Relaxed structures: F-43m GaN(100) on F-43m BP(100)

2 cells of GaN(100) on 2 of BP(100), with [001] along [001]; the film is strained by +0.7% and +0.7% in the plane and −0.7% along its normal. The learned potential PET-MAD placed the film on the substrate, for up to three pairs of terminations. DFT then relaxed up to 6 Å on each side of the interface, with the rest of the substrate held and the rest of the film rigid, and the same atoms of each slab alone.

The interface (20 B, 18 Ga, 18 N and 20 P atoms), relaxed in r2SCAN+rVV10:
76
Lattice="3.201 3.201 0 -3.201 3.201 0 0 0 56" pbc="T T F"
B 3.195 3.197 7.331
P -0.001 1.741 7.605
P 0.002 4.653 7.608
B -1.598 1.602 8.804
B 1.6 1.599 8.801
P -1.596 3.201 9.947
P 1.599 3.201 9.946
B 0 0 11.071
B 0.001 3.202 11.072
P 0 1.601 12.202
P 0 4.802 12.202
B -1.601 1.601 13.334
B 1.601 1.601 13.334
P -1.6 3.201 14.466
P 1.6 3.201 14.466
B 0 0 15.597
B 0 3.201 15.597
P 0 1.601 16.729
P 0 4.802 16.729
B -1.601 1.601 17.861
B 1.601 1.601 17.861
P -1.6 3.201 18.993
P 1.6 3.201 18.993
B 0 0 20.124
B 0 3.201 20.124
P 0 1.601 21.256
P 0 4.802 21.256
B -1.601 1.601 22.388
B 1.601 1.601 22.388
P -1.596 3.201 23.521
P 1.595 3.201 23.521
B -0.001 0 24.635
B -0.001 3.201 24.672
P -0.001 1.571 25.786
P -0.001 4.831 25.785
B 1.599 1.601 26.925
B 1.599 4.802 26.925
P -1.458 3.201 28.04
P 1.454 3.201 28.04
B -0.002 3.202 29.392
Ga 3.199 3.202 29.372
N -0.002 1.822 30.28
N -0.002 4.581 30.28
Ga 1.598 1.601 31.388
Ga 1.598 4.802 31.388
N -1.64 3.202 32.499
N 1.634 3.202 32.499
Ga -0.003 3.202 33.591
Ga 3.198 3.202 33.638
N -0.003 1.612 34.723
N -0.003 4.791 34.723
Ga 1.598 1.601 35.837
Ga 1.598 4.802 35.837
N -1.604 3.202 36.954
N 1.597 3.202 36.954
Ga -0.003 3.202 38.07
Ga 3.198 3.202 38.07
N -0.003 1.601 39.187
N -0.003 4.802 39.187
Ga 1.598 1.601 40.304
Ga 1.598 4.802 40.304
N -1.604 3.202 41.42
N 1.597 3.202 41.42
Ga -0.003 3.202 42.537
Ga 3.198 3.202 42.537
N -0.003 1.601 43.654
N -0.003 4.802 43.654
Ga 1.597 1.603 44.764
Ga 1.598 4.803 44.763
N -1.605 3.197 45.876
N 1.598 3.207 45.877
Ga -0.003 0.002 46.998
Ga -0.005 3.204 46.996
N -0.074 1.604 48.116
N 0.069 4.803 48.119
Ga 1.597 1.605 48.671

The strained slab of F-43m GaN(100) alone (18 Ga and 18 N atoms), relaxed in r2SCAN+rVV10:
36
Lattice="3.201 3.201 0 -3.201 3.201 0 0 0 32" pbc="T T F"
Ga 3.196 3.201 6.494
N -0.005 1.677 7.064
N -0.005 4.726 7.064
Ga 1.595 1.601 8.187
Ga 1.595 4.802 8.188
N -1.599 3.201 9.314
N 1.588 3.201 9.314
Ga -0.006 3.202 10.425
Ga 3.195 3.202 10.422
N -0.007 1.599 11.535
N -0.006 4.804 11.536
Ga 1.594 1.602 12.646
Ga 1.594 4.803 12.646
N -1.607 3.203 13.763
N 1.594 3.203 13.763
Ga -0.007 3.203 14.879
Ga 3.194 3.203 14.879
N -0.007 1.602 15.996
N -0.007 4.803 15.996
Ga 1.594 1.602 17.113
Ga 1.594 4.803 17.113
N -1.607 3.203 18.229
N 1.594 3.203 18.229
Ga -0.007 3.203 19.346
Ga 3.194 3.203 19.346
N -0.007 1.602 20.462
N -0.007 4.803 20.462
Ga 1.594 1.604 21.573
Ga 1.594 4.804 21.572
N -1.609 3.199 22.685
N 1.594 3.208 22.686
Ga -0.009 3.205 23.805
Ga 3.195 3.205 23.807
N -0.078 1.605 24.925
N 0.066 4.803 24.928
Ga 1.594 1.606 25.48

The interface (20 B, 18 Ga, 18 N and 20 P atoms), relaxed in r2SCAN+rVV10:
76
Lattice="3.201 3.201 0 -3.201 3.201 0 0 0 57.6" pbc="T T F"
P 0.001 4.794 7.287
B -1.128 4.801 8.757
B 1.129 4.803 8.76
P -1.6 3.201 9.736
P 1.602 3.201 9.734
B 0.001 0.044 10.89
B 0.001 3.156 10.891
P 0 1.599 12.041
P 0.001 4.801 12.002
B -1.601 1.601 13.153
B 1.601 1.601 13.153
P -1.6 3.201 14.285
P 1.6 3.201 14.285
B 0 0 15.417
B 0 3.201 15.417
P 0 1.601 16.549
P 0 4.802 16.549
B -1.601 1.601 17.68
B 1.601 1.601 17.68
P -1.6 3.201 18.812
P 1.6 3.201 18.812
B 0 0 19.944
B 0 3.201 19.944
P 0 1.601 21.076
P 0 4.802 21.076
B -1.601 1.601 22.207
B 1.601 1.601 22.207
P -1.6 3.201 23.339
P 1.6 3.201 23.339
B 0 3.209 24.471
B 0 6.394 24.471
P 0 1.601 25.576
P 0 4.802 25.63
B -1.552 1.601 26.737
B 1.552 1.601 26.737
P -1.602 3.202 27.87
P 1.6 3.202 27.87
B -0.001 3.43 29.016
B -0.001 6.173 29.016
P -0.002 1.601 29.929
N -0.002 4.802 29.937
Ga -1.479 4.802 31.307
Ga 1.474 4.802 31.307
N -1.603 3.202 32.434
N 1.598 3.202 32.434
Ga -0.003 0.029 33.55
Ga -0.003 3.174 33.55
N -0.003 4.802 34.639
N -0.003 1.601 34.678
Ga -1.596 4.803 35.772
Ga 1.59 4.803 35.772
N -1.603 3.202 36.881
N 1.598 3.202 36.881
Ga -0.003 3.202 37.998
Ga 3.198 3.202 37.998
N -0.003 1.602 39.115
N -0.003 4.803 39.115
Ga 1.598 1.602 40.231
Ga 1.598 4.803 40.231
N -1.603 3.202 41.348
N 1.598 3.202 41.348
Ga -0.003 3.202 42.465
Ga 3.198 3.202 42.465
N -0.003 1.602 43.581
N -0.003 4.803 43.581
Ga 1.598 1.602 44.698
Ga 1.598 4.803 44.698
N -1.601 3.202 45.826
N 1.593 3.201 45.81
Ga 0.015 3.201 46.927
Ga 3.179 3.199 46.915
N -0.008 1.59 48.048
N -0.008 4.808 48.049
Ga -1.616 1.871 49.144
Ga -1.617 4.532 49.142
N -1.483 3.203 50.348

The strained slab of F-43m GaN(100) alone (18 Ga and 18 N atoms), relaxed in r2SCAN+rVV10:
36
Lattice="3.201 3.201 0 -3.201 3.201 0 0 0 33.6" pbc="T T F"
N -0.004 4.959 6.688
Ga -1.331 4.791 7.884
Ga 1.323 4.791 7.884
N -1.593 3.198 8.991
N 1.583 3.197 8.991
Ga -0.005 0.016 10.096
Ga -0.005 3.188 10.115
N -0.005 1.597 11.226
N -0.005 4.807 11.217
Ga 1.601 1.602 12.33
Ga 1.59 4.803 12.33
N -1.606 3.203 13.443
N 1.595 3.203 13.443
Ga -0.006 3.203 14.559
Ga 3.195 3.203 14.559
N -0.006 1.603 15.676
N -0.006 4.803 15.676
Ga 1.595 1.603 16.793
Ga 1.595 4.803 16.793
N -1.606 3.203 17.909
N 1.595 3.203 17.909
Ga -0.006 3.203 19.026
Ga 3.195 3.203 19.026
N -0.006 1.603 20.143
N -0.006 4.803 20.143
Ga 1.595 1.603 21.259
Ga 1.595 4.803 21.259
N -1.605 3.203 22.387
N 1.59 3.202 22.372
Ga 0.011 3.202 23.488
Ga 3.176 3.2 23.476
N -0.011 1.591 24.609
N -0.011 4.809 24.611
Ga -1.619 1.872 25.705
Ga -1.62 4.533 25.703
N -1.486 3.203 26.909

The interface (20 B, 18 Ga, 18 N and 20 P atoms), relaxed in r2SCAN+rVV10:
76
Lattice="3.201 3.201 0 -3.201 3.201 0 0 0 56" pbc="T T F"
P 0.001 4.794 6.884
B -1.128 4.801 8.354
B 1.129 4.803 8.357
P -1.6 3.201 9.334
P 1.602 3.201 9.332
B 0.001 0.044 10.487
B 0.001 3.156 10.489
P 0 1.599 11.639
P 0.001 4.801 11.6
B -1.601 1.601 12.751
B 1.601 1.601 12.751
P -1.6 3.201 13.882
P 1.6 3.201 13.882
B 0 0 15.014
B 0 3.201 15.014
P 0 1.601 16.146
P 0 4.802 16.146
B -1.601 1.601 17.278
B 1.601 1.601 17.278
P -1.6 3.201 18.409
P 1.6 3.201 18.409
B 0 0 19.541
B 0 3.201 19.541
P 0 1.601 20.673
P 0 4.802 20.673
B -1.601 1.601 21.805
B 1.601 1.601 21.805
P -1.6 3.201 22.936
P 1.6 3.201 22.936
B 0 0.005 24.069
B 0 3.197 24.069
P 0 1.601 25.218
P 0 4.801 25.187
B -1.571 4.801 26.333
B 1.572 4.801 26.333
P -1.6 3.201 27.471
P 1.6 3.201 27.47
B 0 0.095 28.578
B 0 3.104 28.579
Ga 0 4.801 29.611
P 0 1.6 29.698
N -1.401 1.6 30.737
N 1.401 1.6 30.737
Ga -1.601 3.2 31.825
Ga 1.6 3.2 31.825
N -0.001 3.235 32.934
N -0.001 6.366 32.934
Ga -0.001 1.6 34.032
Ga -0.001 4.801 34.075
N -1.591 1.6 35.159
N 1.589 1.6 35.159
Ga -1.602 3.2 36.276
Ga 1.599 3.2 36.276
N -0.001 3.2 37.392
N 3.2 3.2 37.392
Ga -0.001 1.6 38.509
Ga -0.001 4.801 38.509
N 1.599 1.6 39.626
N 1.599 4.801 39.626
Ga -1.602 3.2 40.742
Ga 1.599 3.2 40.742
N -0.001 3.2 41.859
N 3.2 3.2 41.859
Ga -0.001 1.6 42.975
Ga -0.001 4.801 42.975
N 1.599 1.6 44.092
N 1.599 4.801 44.092
Ga -1.6 3.2 45.202
Ga 1.601 3.2 45.201
N 0.004 3.201 46.316
N 3.196 3.199 46.315
Ga 0.002 1.598 47.435
Ga 0.001 4.801 47.437
N 1.6 1.672 48.557
N 1.602 4.73 48.554
Ga -1.598 3.2 49.11
